Relaxed surfaces of Ti5Co6Mn (Immm)

Miller indices refer to the conventional cell with roughly a = 4.2 Å, b = 5.9 Å, c = 12.6 Å. A slab's termination, or an adsorbate's site, needn't be the most stable one. Unless it was free, the lattice is the bulk crystal's, which may come from another functional.

A (001) slab (12 Co, 2 Mn and 10 Ti atoms, net moment 13 μB), relaxed in RPBE with the first 12 atoms held:
24
Lattice="4.2388 0 0 0 5.9876 0 0 0 25.3591" pbc="T T F"
Ti 0 0 6.049
Mn 0 2.994 6.067
Co 2.119 1.453 6.319
Co 2.119 4.535 6.319
Ti 2.119 2.994 8.13
Ti 2.119 0 8.192
Co 0 1.462 8.258
Co 0 4.525 8.258
Co 2.119 1.516 10.316
Ti 0 2.994 10.322
Co 2.119 4.471 10.316
Ti 0 0 10.403
Mn 2.119 0 12.448
Co 0 1.537 12.43
Co 0 4.451 12.43
Ti 2.119 2.994 12.451
Ti 0 0 14.519
Co 2.119 1.506 14.597
Ti 0 2.994 14.595
Co 2.119 4.482 14.597
Co 0 1.48 16.442
Co 0 4.507 16.442
Ti 2.119 0 16.737
Ti 2.119 2.994 16.754

A (001) slab with O added as an adsorbate (24 Co, 4 Mn, 1 O and 20 Ti atoms, net moment 25.6 μB), relaxed in RPBE with the first 24 atoms held:
49
Lattice="4.2388 5.9876 0 -4.2388 5.9876 0 0 0 25.3591" pbc="T T F"
Ti 0 0 6.049
Ti 0 5.988 6.049
Mn 0 2.994 6.067
Mn 0 8.981 6.067
Co -2.119 4.535 6.319
Co 2.119 4.535 6.319
Co -2.119 7.441 6.319
Co 2.119 7.441 6.319
Ti -2.119 2.994 8.13
Ti 2.119 2.994 8.13
Ti -2.119 5.988 8.192
Ti 2.119 5.988 8.192
Co 0 1.462 8.258
Co 0 4.525 8.258
Co 0 7.45 8.258
Co 0 10.513 8.258
Ti 0 2.994 10.322
Co -2.119 4.471 10.316
Co 2.119 4.471 10.316
Co -2.119 7.504 10.316
Co 2.119 7.504 10.316
Ti 0 8.981 10.322
Ti 0 0 10.403
Ti 0 5.988 10.403
Co -0.004 1.538 12.42
Ti 2.119 2.996 12.449
Co -0.001 4.457 12.428
Mn -2.121 5.987 12.44
Co -0.004 7.524 12.433
Co -0.002 10.433 12.425
Mn 2.116 5.99 12.452
Ti 2.117 8.981 12.454
Ti -4.233 5.983 14.511
Ti -0.013 5.983 14.531
Ti 0.009 2.999 14.589
Co -2.12 4.473 14.567
Co 2.12 4.489 14.569
Co -2.119 7.491 14.571
Co 2.086 7.493 14.593
Ti -0.012 8.986 14.606
Co -0.075 1.475 16.388
Co -0.004 4.48 16.421
Co -0.006 10.522 16.416
Co 0.175 7.471 16.505
Ti -2.101 3.009 16.733
Ti 2.137 5.969 16.718
Ti -2.099 6.022 16.804
Ti -2.101 8.945 16.818
O -1.339 7.478 17.769

A (001) slab (24 Co, 4 Mn and 20 Ti atoms, net moment 25.8 μB), relaxed in RPBE with the first 24 atoms held:
48
Lattice="4.2388 5.9876 0 -4.2388 5.9876 0 0 0 25.3591" pbc="T T F"
Ti 0 0 6.049
Ti 0 5.988 6.049
Mn 0 2.994 6.067
Mn 0 8.981 6.067
Co -2.119 4.535 6.319
Co 2.119 4.535 6.319
Co -2.119 7.441 6.319
Co 2.119 7.441 6.319
Ti -2.119 2.994 8.13
Ti 2.119 2.994 8.13
Ti -2.119 5.988 8.192
Ti 2.119 5.988 8.192
Co 0 1.462 8.258
Co 0 4.525 8.258
Co 0 7.45 8.258
Co 0 10.513 8.258
Ti 0 2.994 10.322
Co -2.119 4.471 10.316
Co 2.119 4.471 10.316
Co -2.119 7.504 10.316
Co 2.119 7.504 10.316
Ti 0 8.981 10.322
Ti 0 0 10.403
Ti 0 5.988 10.403
Co 0.001 1.538 12.43
Co 0.002 4.45 12.43
Mn 2.121 5.987 12.449
Co 0.002 7.526 12.43
Co 0.002 10.438 12.43
Ti -2.117 2.994 12.453
Mn -2.117 5.988 12.45
Ti -2.118 8.981 12.452
Ti -4.235 5.988 14.522
Ti 0.005 5.987 14.522
Ti 0.004 2.994 14.6
Co -2.115 4.484 14.6
Co 2.123 4.481 14.6
Co -2.114 7.493 14.602
Co 2.124 7.493 14.598
Ti 0.004 8.982 14.599
Co 0.006 1.48 16.443
Co 0.005 4.505 16.442
Co 0.008 7.468 16.441
Co 0.004 10.496 16.442
Ti -2.112 5.988 16.74
Ti 2.124 5.986 16.741
Ti -2.116 2.994 16.758
Ti -2.113 8.98 16.758
